Relaxed structures from a DFT study of an O vacancy near the interface of amorphous HfO2 on amorphous InGaZn4O7

They can include metastable forms and reference structures, such as a clean host or a free molecule. Learned potentials proposed many of the starting structures, and made any amorphous part.

A periodic cell (Ga11Hf40In11O156Zn44, charge +2), relaxed in HSE06:
262
Lattice="11 0 0 0 11 0 0 0 26.5684" pbc="T T T"
O 4.325 8.593 0.121
In 2.441 2.533 0.547
O 10.943 7.061 0.547
O 2.908 6.418 0.651
O 9.711 9.767 0.894
O 6.706 8.86 0.977
Zn 7.291 6.992 1.059
O 1.471 4.244 1.268
O 6.131 5.431 1.276
Zn 5.755 1.787 1.435
Zn 2.885 8.262 1.537
O 5.217 10.942 1.499
O 1.873 9.849 1.721
In 7.858 10.434 1.663
Zn 4.407 5.906 1.982
O 7.674 1.431 2.197
Zn 10.163 7.462 2.246
Zn 3.407 10.911 2.222
Zn 0.098 10.18 2.347
O 2.779 1.775 2.416
Ga 9.199 2.266 2.548
O 10.612 1.171 2.611
O 5.367 3.242 2.574
O 8.415 6.882 2.642
Zn 6.91 4.372 2.742
Zn 5.587 8.987 2.705
O 8.916 3.971 2.847
O 4.26 7.656 2.9
Zn 1.495 4.96 3.058
Zn 1.167 1.687 3.587
O 3.437 5.304 3.603
O 7.098 9.905 3.622
O 0.195 6.279 3.701
O 10.359 8.905 3.681
In 3.779 3.166 3.829
O 4.143 10.396 4.005
In 8.997 5.67 4.234
O 1.7 3.403 4.37
Zn 5.85 0.195 4.461
O 2.244 8.309 4.567
O 7.058 4.875 4.659
Ga 3.598 6.923 4.656
Ga 0.483 7.837 4.724
Zn 8.47 9.019 4.739
O 1.532 0.368 5.038
O 5.078 2.04 5.062
Ga 2.813 9.986 5.161
Zn 6.408 3.354 5.58
O 8.344 7.255 5.64
O 5.037 7.346 5.732
Zn 1.038 4.665 5.809
O 10.037 4.98 5.946
Zn 6.546 6.178 6.121
O 8.912 10.421 6.053
O 2.401 6.045 6.166
O 6.026 10.835 6.43
O 0.144 7.948 6.524
Ga 1.234 1.325 6.584
Zn 9.523 3.27 6.65
O 7.84 2.4 6.742
Zn 4.705 1.293 6.816
Zn 5.318 8.941 6.829
Ga 7.733 0.46 6.945
O 0.469 2.981 6.882
O 5.34 4.477 6.907
O 3.311 9.504 6.899
Zn 10.254 9.64 7.221
In 9.479 6.671 7.344
O 2.88 1.163 7.429
Zn 3.711 5.34 7.466
Zn 2.035 7.72 7.531
O 0.157 0.327 7.679
O 7.614 5.566 7.955
O 6.301 8.349 8.416
O 5.254 2.046 8.539
In 6.489 3.745 8.521
Ga 2.692 10.498 8.492
Zn 0.702 3.932 8.713
O 10.658 5.572 8.71
O 3.493 6.909 8.747
O 9.399 8.464 8.664
O 7.712 0.29 8.757
O 1.486 9.134 8.844
O 2.628 4.188 8.918
Zn 3.326 2.383 9.219
Ga 0.276 0.96 9.41
Zn 5.763 0.54 9.62
In 6.768 6.54 9.606
O 4.204 10.275 9.636
Zn 4.57 8.338 9.669
O 2.065 0.828 9.837
O 10.697 2.635 9.761
In 7.713 9.391 9.804
O 5.371 4.984 10.069
In 10.895 8.976 10.197
Zn 8.269 1.4 10.425
O 7.363 3.174 10.432
In 3.305 5.597 10.425
Ga 10.309 5.953 10.449
O 10.135 10.932 10.354
O 8.465 6.145 10.849
O 6.24 8.084 10.92
O 0.536 7.188 11.001
O 6.938 0.041 11.101
O 4.062 2.179 11.066
Zn 5.568 3.402 11.409
O 9.001 8.906 11.451
In 3.344 0.064 11.55
Zn 8.468 4.314 11.625
O 3.743 7.37 11.559
Zn 10.778 2.655 11.733
O 10.49 4.596 11.7
O 1.598 9.954 11.982
Zn 2.022 8.086 12.078
O 2.442 4.77 12.164
Zn 9.493 10.662 12.213
O 9.107 1.645 12.278
Zn 2.754 2.762 12.418
Zn 8.289 7.439 12.492
Ga 5.182 8.051 12.56
O 4.75 9.847 12.622
Zn 6.42 10.848 12.945
O 1.03 1.934 12.98
Zn 0.619 5.491 13.058
O 5.161 4.043 13.228
O 6.532 7.056 13.393
O 3.727 1.02 13.473
O 8.216 4.144 13.548
O 1.447 7.189 13.694
Zn 1.061 10.926 13.706
O 6.563 1.661 13.807
Ga 8.289 2.312 13.84
Zn 3.505 5.029 13.831
Zn 6.529 5.135 13.944
O 9.537 6.71 13.856
O 10.207 10.02 13.881
Zn 10.753 8.156 14.262
O 7.169 9.609 14.284
O 2.948 3.214 14.448
O 10.955 4.336 14.636
O 4.5 8.164 14.626
Zn 4.08 10.313 14.578
Hf 4.82 2.255 14.706
O 2.211 9.79 14.924
Hf 1.114 2.727 14.999
O 9.307 1.567 15.174
Hf 9.283 5.302 15.315
Hf 2.567 7.754 15.371
Hf 8.746 10.352 15.37
O 3.04 5.792 15.55
Hf 6.513 7.871 15.484
O 0.948 0.895 15.624
O 7.263 5.929 15.601
O 4.779 0.699 16.021
O 5.064 3.799 16.086
O 0.62 7.97 16.09
O 8.461 8.371 16.104
O 8.191 3.808 16.226
O 7.547 0.478 16.563
O 10.235 10.019 16.637
O 1.817 3.327 16.83
Hf 1.3 10.273 16.854
O 5.377 6.555 17.014
O 5.845 9.104 16.97
O 9.809 6.037 17.123
Hf 8.74 2.105 17.186
Hf 3.36 4.653 17.218
O 2.889 8.717 17.177
Hf 6.58 4.729 17.351
Hf 10.08 8.043 17.419
Hf 5.842 0.059 17.656
O 1.933 0.664 18.101
O 10.237 3.515 18.065
Hf 4.477 7.918 18.161
O 10.119 1.031 18.288
O 7.236 2.842 18.304
Hf 0.894 2.277 18.485
O 4.895 4.269 18.543
O 3.007 6.236 18.479
O 0.358 9.317 18.615
O 7.68 5.835 18.761
O 8.764 8.63 18.926
O 7.458 0.221 19.028
O 4.707 9.866 18.958
O 5.104 1.466 19.222
O 2.313 3.781 19.213
Hf 9.566 5.104 19.18
O 0.287 6.754 19.369
Hf 9.332 10.593 19.548
O 5.583 7.403 19.851
Hf 4.177 3.206 20.099
Hf 1.824 5.611 20.166
Hf 7.636 7.609 20.237
Hf 7.184 1.953 20.254
O 8.623 3.602 20.385
Hf 1.034 8.724 20.373
O 0.563 1.94 20.471
Hf 4.346 10.938 20.563
O 2.388 10.243 20.67
O 8.947 1.1 20.848
O 10.895 4.621 20.779
O 8.945 6.35 20.949
O 2.642 7.487 20.875
O 10.849 10.3 21.019
O 3.307 1.639 21.132
O 5.912 3.382 21.109
O 3.488 4.822 21.32
O 8.354 9.483 21.297
O 6.15 0.503 21.444
Hf 9.986 2.714 21.551
Hf 4.681 7.354 21.709
Hf 1.539 0.737 21.816
O 4.764 9.404 21.873
O 10.953 7.871 22.025
O 6.737 7.913 22.143
O 1.351 5.764 22.406
Hf 10.174 5.863 22.463
Hf 6.681 9.962 22.619
O 5.73 5.865 22.685
O 7.865 2.519 22.764
O 1.521 2.971 22.756
Hf 9.946 9.832 22.843
Hf 6.501 4.039 22.939
O 10.813 1.062 23.026
O 1.316 9.666 23.081
Hf 2.758 4.386 23.212
O 10.189 3.87 23.254
O 3.624 7.417 23.437
Hf 1.588 7.611 23.398
O 8.233 5.46 23.467
O 8.307 10.848 23.544
O 2.614 0.735 23.632
O 4.611 3.409 23.57
O 8.891 8.238 23.787
Hf 7.073 7.074 24.098
O 5.76 0.629 24.238
Hf 0.378 2.536 24.491
O 10.961 6.743 24.474
O 6.136 8.917 24.487
Hf 7.711 1.448 24.596
Hf 4.111 1.7 24.616
O 2.401 5.699 24.797
Zn 8.977 4.285 24.941
O 10.652 9.844 24.935
O 7.095 3.484 25.049
Hf 1.828 10.399 24.986
O 2.346 3.076 25.094
O 5.576 6.124 25.277
O 2.065 8.404 25.261
O 9.515 1.858 25.364
Hf 3.862 7.128 25.487
Hf 9.858 8.051 25.625
O 10.79 4.171 25.7
O 3.654 0.018 25.797
O 8.211 6.963 25.892
O 1.001 1.052 26.012
Hf 5.556 10.1 26.117
Zn 5.768 4.341 26.244
O 7.299 0.281 26.28
Zn 10.133 0.271 26.274
O 4.611 2.627 26.445
Hf 1.06 5.58 26.354

A periodic cell (Ga11Hf40In11O156Zn44, charge +2), relaxed in HSE06:
262
Lattice="11 0 0 0 11 0 0 0 26.5684" pbc="T T T"
O 4.324 8.592 0.118
In 2.437 2.514 0.522
O 10.898 7.053 0.547
O 2.841 6.448 0.612
O 9.651 9.743 0.846
Zn 7.218 6.986 1.021
O 6.723 8.879 0.97
O 1.468 4.232 1.223
O 5.952 5.5 1.245
Zn 5.822 1.766 1.363
Zn 2.848 8.281 1.515
O 5.212 10.93 1.529
O 1.851 9.858 1.677
In 7.844 10.478 1.686
Zn 4.178 5.926 1.966
Zn 3.392 10.903 2.223
O 7.752 1.493 2.294
Zn 10.079 7.353 2.253
Zn 0.069 10.077 2.315
O 2.75 1.751 2.391
O 5.343 3.156 2.525
O 8.369 6.582 2.546
O 10.66 1.014 2.586
Ga 9.314 2.203 2.676
Zn 5.549 8.991 2.682
Zn 6.409 4.676 2.898
O 4.194 7.685 2.886
Zn 0.692 4.463 2.961
O 9.809 3.8 3.216
Zn 1.186 1.566 3.597
O 10.3 8.818 3.644
O 7.085 9.888 3.617
O 0.133 6.232 3.708
In 3.734 3.158 3.786
O 3.838 5.246 3.755
O 4.119 10.378 4.008
O 1.669 3.365 4.329
In 9.022 5.583 4.26
Zn 5.823 0.19 4.448
O 7.122 4.753 4.634
O 2.229 8.259 4.581
Ga 3.63 6.878 4.672
Ga 0.465 7.786 4.703
Zn 8.441 8.993 4.763
O 5.038 2.023 5.049
O 1.526 0.309 5.07
Ga 2.809 9.929 5.171
Zn 6.394 3.279 5.598
O 8.326 7.199 5.615
O 5.082 7.352 5.721
Zn 1.072 4.655 5.774
O 10.063 4.983 6.014
Zn 6.556 6.147 6.136
O 8.914 10.385 6.056
O 2.422 6.027 6.176
O 6.034 10.826 6.419
O 0.133 7.93 6.506
Ga 1.24 1.302 6.594
Zn 9.556 3.242 6.631
O 7.868 2.372 6.72
Zn 4.699 1.267 6.808
Zn 5.339 8.931 6.826
Ga 7.743 0.442 6.939
O 0.503 2.969 6.873
O 5.386 4.485 6.899
O 3.323 9.472 6.909
Zn 10.273 9.623 7.223
In 9.492 6.657 7.349
O 2.885 1.135 7.439
Zn 3.729 5.314 7.467
Zn 2.041 7.695 7.52
O 0.138 0.328 7.684
O 7.633 5.556 7.969
O 6.315 8.342 8.419
O 5.263 2.043 8.523
In 6.504 3.739 8.531
Ga 2.697 10.473 8.496
Zn 0.715 3.936 8.697
O 10.69 5.584 8.731
O 3.507 6.895 8.748
O 9.403 8.454 8.665
O 7.713 0.283 8.753
O 1.474 9.118 8.827
O 2.649 4.175 8.91
Zn 3.33 2.365 9.214
Ga 0.279 0.958 9.413
Zn 5.764 0.536 9.613
In 6.779 6.535 9.612
O 4.209 10.263 9.638
Zn 4.58 8.327 9.662
O 2.067 0.809 9.839
O 10.717 2.639 9.76
In 7.716 9.387 9.804
O 5.382 4.975 10.069
In 10.895 8.972 10.199
Zn 8.272 1.388 10.428
O 7.371 3.165 10.436
In 3.315 5.587 10.423
O 10.135 10.932 10.358
Ga 10.318 5.95 10.462
O 8.471 6.141 10.859
O 6.24 8.077 10.922
O 0.529 7.194 11.024
O 6.935 0.039 11.098
O 4.068 2.17 11.06
Zn 5.573 3.393 11.412
O 8.997 8.907 11.453
In 3.346 0.056 11.55
Zn 8.471 4.311 11.63
O 3.744 7.357 11.568
Zn 10.782 2.653 11.729
O 10.491 4.593 11.711
O 1.599 9.947 11.982
Zn 2.025 8.08 12.083
O 2.442 4.762 12.158
Zn 9.493 10.659 12.218
O 9.109 1.644 12.281
Zn 2.757 2.755 12.414
Zn 8.289 7.44 12.496
Ga 5.182 8.048 12.559
O 4.751 9.843 12.623
Zn 6.42 10.846 12.944
O 1.032 1.928 12.977
Zn 0.62 5.491 13.065
O 5.161 4.042 13.226
O 6.53 7.058 13.397
O 3.73 1.019 13.471
O 8.213 4.143 13.551
O 1.446 7.186 13.702
Zn 1.06 10.922 13.704
O 6.562 1.66 13.806
Ga 8.289 2.311 13.841
Zn 3.504 5.028 13.824
Zn 6.526 5.136 13.946
O 9.534 6.713 13.863
O 10.206 10.019 13.886
Zn 10.752 8.156 14.269
O 7.171 9.611 14.287
O 2.947 3.213 14.444
O 10.952 4.336 14.639
O 4.498 8.17 14.633
Zn 4.079 10.312 14.579
Hf 4.819 2.256 14.704
O 2.207 9.79 14.923
Hf 1.111 2.724 14.991
O 9.305 1.57 15.178
Hf 9.28 5.303 15.317
Hf 2.566 7.755 15.374
Hf 8.745 10.354 15.376
O 3.04 5.793 15.543
Hf 6.512 7.876 15.488
O 0.946 0.895 15.624
O 7.26 5.934 15.603
O 4.775 0.703 16.021
O 5.06 3.802 16.084
O 0.619 7.969 16.098
O 8.457 8.376 16.114
O 8.182 3.811 16.227
O 7.542 0.482 16.565
O 10.237 10.019 16.64
O 1.81 3.33 16.822
Hf 1.299 10.276 16.855
O 5.373 6.564 17.012
O 5.842 9.111 16.974
O 9.802 6.041 17.123
Hf 8.732 2.111 17.188
Hf 3.353 4.656 17.211
O 2.887 8.727 17.177
Hf 6.574 4.739 17.351
Hf 10.082 8.047 17.429
Hf 5.836 0.067 17.657
O 1.93 0.671 18.099
O 10.226 3.52 18.067
Hf 4.473 7.928 18.158
O 10.112 1.035 18.286
O 7.231 2.855 18.308
Hf 0.887 2.283 18.475
O 4.886 4.28 18.539
O 2.996 6.242 18.468
O 0.361 9.324 18.618
O 7.67 5.848 18.76
O 8.761 8.647 18.935
O 7.452 0.238 19.031
O 4.702 9.876 18.96
O 5.093 1.478 19.219
O 2.303 3.789 19.201
Hf 9.556 5.115 19.175
O 0.268 6.761 19.357
Hf 9.323 10.61 19.555
O 5.577 7.42 19.85
Hf 4.165 3.216 20.093
Hf 1.815 5.622 20.151
Hf 7.627 7.628 20.24
Hf 7.177 1.972 20.256
O 8.614 3.618 20.394
Hf 1.027 8.739 20.378
O 0.556 1.946 20.46
Hf 4.337 10.954 20.56
O 2.38 10.255 20.668
O 10.886 4.632 20.773
O 8.939 1.12 20.856
O 8.935 6.365 20.944
O 2.636 7.495 20.86
O 10.841 10.313 21.023
O 3.296 1.653 21.132
O 5.9 3.399 21.104
O 3.461 4.817 21.314
O 8.347 9.511 21.31
O 6.14 0.522 21.442
Hf 9.993 2.73 21.543
Hf 4.666 7.384 21.703
Hf 1.526 0.746 21.814
O 4.753 9.43 21.88
O 10.938 7.88 22.027
O 6.725 7.944 22.144
O 1.336 5.775 22.4
Hf 10.16 5.873 22.455
Hf 6.669 9.993 22.631
O 1.479 2.97 22.739
O 5.714 5.886 22.655
O 7.832 2.531 22.78
Hf 6.48 4.061 22.933
Hf 9.933 9.851 22.852
O 10.795 1.065 23.025
O 1.306 9.671 23.075
Hf 2.727 4.382 23.201
O 10.165 3.883 23.251
O 8.214 5.478 23.449
O 3.609 7.446 23.43
Hf 1.567 7.617 23.402
O 2.607 0.737 23.622
O 4.593 3.421 23.559
O 8.293 10.858 23.584
O 8.876 8.254 23.796
Hf 7.056 7.09 24.084
O 5.756 0.628 24.225
Hf 0.345 2.547 24.49
O 10.945 6.754 24.484
O 6.132 8.936 24.501
Hf 7.696 1.483 24.605
Hf 4.106 1.702 24.59
O 2.384 5.712 24.776
Zn 8.945 4.339 24.945
O 10.653 9.849 24.936
Hf 1.817 10.404 24.98
O 2.319 3.088 25.067
O 7.08 3.516 25.059
O 5.558 6.127 25.24
O 2.058 8.414 25.26
O 9.503 1.844 25.372
Hf 3.85 7.139 25.469
Hf 9.824 8.07 25.641
O 10.746 4.181 25.699
O 3.649 0.025 25.794
O 8.185 6.949 25.88
O 0.996 1.062 26
Hf 5.537 10.11 26.126
Zn 5.716 4.346 26.239
Zn 10.148 0.276 26.293
Hf 1.031 5.595 26.328
O 7.2 0.418 26.364
O 4.586 2.624 26.411

A periodic cell (Ga11Hf40In11O156Zn44, charge +1, net moment 1 μB), relaxed in HSE06:
262
Lattice="11 0 0 0 11 0 0 0 26.5684" pbc="T T T"
O 4.351 8.659 0.014
In 2.463 2.704 0.59
O 2.911 6.504 0.629
O 10.931 7.191 0.59
O 9.56 9.682 0.8
O 6.722 8.979 0.938
Zn 7.349 7.111 1.122
O 2.003 9.981 1.085
O 1.467 4.386 1.29
O 6.139 5.57 1.298
Zn 5.797 1.797 1.363
Zn 2.9 8.346 1.44
O 5.172 10.964 1.598
In 7.857 10.556 1.705
Zn 4.399 6.026 1.965
Zn 10.126 8.132 2.134
Zn 3.288 0.013 2.165
O 7.638 1.492 2.428
O 2.568 1.833 2.461
O 5.256 3.28 2.46
O 8.809 4.168 2.625
Zn 5.518 9.118 2.579
Ga 9.203 2.405 2.652
Zn 6.824 4.362 2.697
O 8.454 7.303 2.761
O 4.194 7.803 2.86
Zn 1.49 5.123 3.064
Zn 0.99 1.919 3.634
O 3.454 5.412 3.585
O 7.021 9.926 3.625
O 0.153 6.393 3.676
In 3.75 3.232 3.808
O 10.308 9.12 3.889
O 3.943 10.583 4.004
In 9.026 5.725 4.072
O 10.099 1.851 4.264
Zn 5.751 0.244 4.381
O 1.741 3.551 4.385
O 2.18 8.351 4.544
Zn 8.243 8.717 4.517
O 7.058 4.879 4.592
Ga 3.571 7.003 4.638
Ga 0.419 7.866 4.746
Zn 10.225 10.912 4.654
O 5.05 2.094 5.022
O 1.281 0.306 5.06
Ga 2.717 10.014 5.18
Zn 6.448 3.347 5.532
O 8.275 7.171 5.659
O 5.041 7.387 5.675
Zn 1.016 4.731 5.821
O 10.015 4.939 5.816
Zn 9.61 3.034 6.045
O 8.929 10.377 6.017
Zn 6.503 6.14 6.062
O 2.398 6.095 6.186
O 6.003 10.832 6.367
Ga 1.206 1.337 6.625
O 7.852 2.341 6.596
O 0.092 7.9 6.552
Zn 4.702 1.316 6.767
Zn 5.313 8.948 6.811
Ga 7.706 0.461 6.885
O 0.489 2.993 6.854
O 5.348 4.49 6.881
O 3.272 9.477 6.884
In 9.452 6.544 7.303
Zn 10.213 9.554 7.325
O 2.874 1.108 7.365
Zn 3.699 5.319 7.463
Zn 2.003 7.68 7.546
O 0.086 0.316 7.671
O 7.609 5.529 7.983
O 6.272 8.34 8.41
O 5.244 2.037 8.505
In 6.503 3.729 8.496
Ga 2.684 10.461 8.48
O 7.699 0.252 8.702
Zn 0.644 3.882 8.668
O 10.681 5.566 8.697
O 9.365 8.404 8.704
O 3.479 6.886 8.762
O 1.434 9.126 8.822
O 2.606 4.161 8.898
Zn 3.317 2.369 9.212
Ga 0.256 0.928 9.412
Zn 5.768 0.519 9.576
In 6.766 6.518 9.607
O 4.198 10.251 9.622
Zn 4.572 8.309 9.669
O 2.06 0.803 9.792
O 10.702 2.6 9.789
In 7.702 9.368 9.81
O 5.368 4.95 10.062
In 10.883 8.949 10.235
Zn 8.286 1.361 10.418
O 7.36 3.129 10.416
In 3.297 5.559 10.423
Ga 10.311 5.923 10.437
O 10.114 10.908 10.367
O 8.469 6.114 10.848
O 6.242 8.058 10.918
O 0.536 7.156 11.006
O 6.931 0.024 11.076
O 4.053 2.145 11.052
Zn 5.566 3.369 11.399
In 3.36 0.035 11.543
O 8.996 8.895 11.477
Zn 8.465 4.274 11.61
O 3.754 7.336 11.567
O 10.486 4.566 11.69
Zn 10.779 2.624 11.754
O 1.605 9.922 11.959
Zn 2.03 8.05 12.085
O 2.439 4.727 12.158
O 9.103 1.602 12.299
Zn 9.496 10.632 12.262
Zn 2.748 2.72 12.426
Zn 8.309 7.404 12.493
Ga 5.189 8.021 12.578
O 4.776 9.826 12.616
Zn 6.451 10.817 12.95
O 1.03 1.885 12.988
Zn 0.598 5.46 13.065
O 5.153 4.01 13.224
O 6.561 7.038 13.391
O 3.736 0.993 13.464
O 8.201 4.1 13.53
O 1.466 7.143 13.693
Zn 1.075 10.884 13.715
O 6.564 1.629 13.82
Zn 3.486 4.987 13.834
O 9.568 6.662 13.834
Ga 8.294 2.272 13.869
Zn 6.519 5.114 13.929
O 10.227 9.971 13.925
Zn 10.765 8.101 14.307
O 7.212 9.599 14.312
O 2.935 3.172 14.454
O 10.947 4.277 14.623
O 4.531 8.13 14.606
Zn 4.091 10.286 14.573
Hf 4.819 2.234 14.712
O 2.228 9.739 14.901
Hf 1.105 2.672 15.024
O 9.329 1.541 15.202
Hf 9.267 5.251 15.289
Hf 2.603 7.711 15.362
Hf 8.796 10.28 15.448
Hf 6.557 7.854 15.506
O 0.961 0.828 15.622
O 3.052 5.748 15.558
O 7.252 5.894 15.587
O 4.783 0.674 16.02
O 5.046 3.764 16.105
O 0.66 7.91 16.1
O 8.499 8.318 16.131
O 8.163 3.763 16.209
O 7.578 0.429 16.606
O 10.281 9.941 16.748
O 1.812 3.278 16.846
Hf 1.342 10.212 16.877
O 5.399 6.561 17.023
O 5.871 9.096 16.989
O 9.781 5.976 17.062
O 2.957 8.71 17.128
Hf 8.743 2.091 17.206
Hf 3.346 4.615 17.243
Hf 6.579 4.721 17.362
Hf 10.2 7.926 17.52
Hf 5.835 0.049 17.67
O 1.927 0.639 18.103
O 10.237 3.469 18.061
Hf 4.495 7.915 18.173
O 10.109 1.004 18.327
O 7.243 2.85 18.323
Hf 0.886 2.236 18.531
O 2.994 6.233 18.469
O 4.89 4.275 18.565
O 0.583 9.144 18.642
O 7.687 5.827 18.74
O 8.826 8.617 18.956
O 4.705 9.876 18.975
O 7.4 0.251 19.071
O 5.055 1.501 19.241
O 2.31 3.783 19.222
Hf 9.566 5.071 19.169
O 0.158 6.556 19.184
Hf 9.257 10.603 19.578
O 5.606 7.413 19.862
Hf 1.788 5.64 20.142
Hf 4.163 3.236 20.151
Hf 7.187 2.012 20.295
Hf 7.659 7.618 20.264
O 8.642 3.599 20.417
O 0.623 1.934 20.521
Hf 1.114 8.901 20.518
Hf 4.385 10.992 20.587
O 2.423 10.401 20.679
O 10.907 4.615 20.806
O 2.635 7.516 20.837
O 8.922 1.131 20.878
O 8.915 6.315 20.958
O 10.773 10.367 20.978
O 5.911 3.446 21.129
O 3.407 1.679 21.338
O 3.447 4.844 21.326
O 8.331 9.519 21.303
O 6.169 0.553 21.475
Hf 10.031 2.708 21.575
Hf 4.692 7.393 21.714
O 4.784 9.44 21.881
Hf 1.595 0.78 21.99
O 10.903 7.825 21.975
O 6.751 7.945 22.164
O 1.346 5.799 22.423
Hf 10.176 5.864 22.464
Hf 6.709 10.004 22.636
O 5.724 5.909 22.675
O 7.818 2.559 22.795
O 1.533 2.943 22.804
O 1.254 9.636 22.82
Hf 9.985 9.911 22.864
O 10.774 1.096 23.022
Hf 6.484 4.096 22.977
Hf 2.728 4.425 23.232
O 10.193 3.864 23.283
O 3.59 7.436 23.408
Hf 1.544 7.69 23.389
O 8.247 5.516 23.495
O 4.601 3.477 23.601
O 8.312 10.899 23.594
O 8.901 8.341 23.82
O 2.45 0.682 23.915
Hf 7.104 7.131 24.127
O 5.749 0.672 24.254
O 10.954 6.796 24.503
O 6.179 8.987 24.491
Hf 7.704 1.523 24.611
Hf 4.057 1.746 24.613
Hf 0.377 2.52 24.56
O 2.401 5.712 24.825
Zn 9 4.344 24.972
O 10.773 9.923 24.97
O 2.344 3.113 25.11
O 7.12 3.561 25.084
O 2.06 8.419 25.232
O 5.59 6.168 25.258
O 9.521 1.839 25.381
Hf 3.86 7.151 25.439
Hf 1.917 10.404 25.622
O 10.812 4.216 25.714
Hf 9.849 8.163 25.653
O 3.78 0.189 25.944
O 8.21 7.031 25.924
Hf 5.601 10.175 26.104
O 0.968 1.2 26.227
Zn 5.776 4.417 26.274
Zn 10.164 0.308 26.417
O 7.188 0.53 26.411
O 4.602 2.726 26.429
Hf 1.014 5.7 26.356
